Relaxed surfaces of Cs3Mo2O8 (C2/c)

Miller indices refer to the conventional cell with roughly a = 15.9 Å, b = 6.7 Å, c = 11.2 Å, beta = 106.0°. A slab's termination, or an adsorbate's site, needn't be the most stable one. Unless it was free, the lattice is the bulk crystal's, which may come from another functional.

A (100) slab (6 Cs, 4 Mo and 16 O atoms, net moment 2 μB), relaxed in r2SCAN+U with the first 10 atoms held:
26
Lattice="6.5326 0 0 0 11.2614 0 0 0 22.4373" pbc="T T F"
Cs 4.427 0.786 6.985
Cs 1.797 7.014 7.064
O 0.262 4.462 7.432
O 1.31 0.824 7.622
O 6.429 9.6 7.705
O 4.668 6.334 7.847
O 4.2 3.539 8.137
O 2.643 9.724 8.306
Mo 5.373 4.818 8.373
Mo 1.12 10.577 8.481
O 5.661 0.495 9.613
O 0.758 6.402 9.765
Cs 1.78 2.897 9.865
Cs 4.753 8.362 10.088
O 5.76 4.824 10.192
O 0.926 10.771 10.334
Mo 5.425 0.689 11.46
O 3.899 1.534 11.631
Mo 1.157 6.434 11.58
O 2.315 7.732 11.796
O 1.88 4.928 12.112
O 0.107 1.667 12.249
O 5.235 10.438 12.313
O 6.266 6.779 12.523
Cs 4.734 4.235 12.905
Cs 2.119 10.477 12.962
